Relaxed structures: Ccce AuSn4(010) on Fm-3m Al(100)

1 cell of AuSn4(010) on 5 of Al(100), with [100] along [01-3]; the film is strained by −3.5% and −3.7% in the plane and +4.1% along its normal. The learned potential PET-MAD placed the film on the substrate, for up to three pairs of terminations. DFT then relaxed up to 6 Å on each side of the interface, with the rest of the substrate held and the rest of the film rigid, and the same atoms of each slab alone.

The strained slab of Ccce AuSn4(010) alone (4 Au and 16 Sn atoms), relaxed in r2SCAN+rVV10:
20
Lattice="2.8127 5.6254 0 -5.6254 2.8127 0 0 0 24" pbc="T T F"
Au -1.372 1.383 6.818
Sn -2.392 3.657 7.597
Sn -3.166 7.546 7.593
Sn 0.877 2.393 7.66
Sn -0.809 5.999 7.658
Sn 0.024 1.852 10.432
Sn 0.047 6.55 10.429
Sn -2.31 4.197 10.471
Sn -3.245 7.018 10.47
Au -4.184 2.794 12.005
Au 0.036 4.202 11.999
Sn -1.836 2.847 13.64
Sn 1.906 5.571 13.64
Sn -4.203 5.119 13.689
Sn -1.347 6.107 13.689
Sn -1.408 3.422 16.519
Sn -4.915 4.23 16.451
Sn 1.484 4.961 16.511
Sn -0.639 6.966 16.459
Au -2.777 5.597 17.157
